Relaxed point defects in Lu2NiSn6 (Cmmm)

Each is one defect in a periodic cell, named by the atoms that it adds and removes. Nearby atoms may have rearranged, and its site needn't be the most stable one. Unless it was free, the lattice is the bulk crystal's, which may come from another functional.

One interstitial H atom (HLu4Ni2Sn12), relaxed in r2SCAN with the lattice free:
19
Lattice="-2.1533 11.2049 0.0001 -6.4766 11.2017 -4.388 -6.4766 11.2016 4.3882" pbc="T T T"
Sn -8.616 15.731 -2.484
Sn -6.458 12.781 -2.193
Sn -6.45 17.789 -2.191
Sn -8.611 20.839 -2.196
Ni -10.773 22.407 -2.197
Lu -2.128 7.257 0.001
Sn -4.3 9.638 0.001
Sn -4.291 12.78 0.001
Lu -6.704 15.232 0.001
H -8.615 16.264 0.001
Lu -8.612 18.413 0.001
Sn -10.77 20.837 0.001
Sn -10.773 23.944 0.001
Lu -12.684 26.444 0.001
Sn -6.458 12.781 2.195
Sn -6.45 17.789 2.193
Sn -8.61 20.839 2.198
Ni -10.773 22.407 2.199
Sn -8.616 15.731 2.486
